Relaxed structures: Fddd TiGe2(001) on C2/c Nb2O5(100)

4 cells of TiGe2(001) on 3 of Nb2O5(100), with [100] along [010]; the film is strained by −2.9% and −3.2% in the plane and +2.0% along its normal. The learned potential PET-MAD placed the film on the substrate, for up to three pairs of terminations. DFT then relaxed up to 6 Å on each side of the interface, with the rest of the substrate held and the rest of the film rigid, and the same atoms of each slab alone.

The strained slab of Fddd TiGe2(001) alone (48 Ge and 24 Ti atoms), relaxed in r2SCAN+rVV10:
72
Lattice="4.868 0 0 0 16.6342 0 0 0 25.6" pbc="T T F"
Ge 2.506 3.602 7.117
Ge 4.596 5.031 7.117
Ge 2.508 11.921 7.118
Ge 4.599 13.35 7.116
Ge 2.351 0.824 7.159
Ge 4.758 7.809 7.157
Ge 2.353 9.143 7.159
Ge 4.759 16.128 7.157
Ti 4.858 2.239 7.321
Ti 2.248 6.398 7.321
Ti 4.859 10.555 7.321
Ti 2.249 14.713 7.321
Ge 3.531 1.53 9.436
Ge 3.577 7.104 9.434
Ge 3.531 9.847 9.435
Ge 3.577 15.421 9.435
Ti 1.12 0.159 9.5
Ge 1.16 2.969 9.464
Ti 3.553 4.317 9.523
Ge 1.079 5.666 9.464
Ti 1.12 8.476 9.498
Ge 1.16 11.286 9.464
Ti 3.554 12.634 9.523
Ge 1.079 13.983 9.464
Ge 4.773 0.863 11.7
Ti 2.341 2.243 11.69
Ge 4.775 3.6 11.71
Ge 2.332 5.035 11.709
Ti 4.766 6.393 11.69
Ge 2.334 7.772 11.7
Ge 4.773 9.18 11.7
Ti 2.341 10.56 11.691
Ge 4.775 11.918 11.71
Ge 2.333 13.352 11.708
Ti 4.767 14.71 11.69
Ge 2.335 16.089 11.701
Ti 3.555 0.159 13.907
Ge 1.133 1.53 13.905
Ge 3.539 2.947 13.905
Ti 1.121 4.318 13.907
Ge 3.567 5.688 13.905
Ge 1.105 7.106 13.905
Ti 3.555 8.476 13.907
Ge 1.133 9.847 13.905
Ge 3.539 11.264 13.905
Ti 1.121 12.635 13.907
Ge 3.567 14.005 13.905
Ge 1.105 15.423 13.905
Ge 2.367 0.866 16.134
Ti 4.769 2.239 16.06
Ge 2.299 3.607 16.147
Ge 4.801 5.025 16.134
Ti 2.335 6.397 16.06
Ge 4.733 7.766 16.147
Ge 2.367 9.183 16.134
Ti 4.769 10.556 16.06
Ge 2.299 11.924 16.147
Ge 4.801 13.342 16.134
Ti 2.335 14.714 16.06
Ge 4.733 16.083 16.147
Ti 1.124 0.165 18.254
Ti 3.558 4.324 18.254
Ti 1.124 8.482 18.254
Ti 3.558 12.641 18.254
Ge 3.64 1.539 18.401
Ge 1.021 2.929 18.408
Ge 1.206 5.698 18.401
Ge 3.455 7.088 18.408
Ge 3.64 9.856 18.401
Ge 1.021 11.246 18.408
Ge 1.206 14.015 18.401
Ge 3.455 15.405 18.408
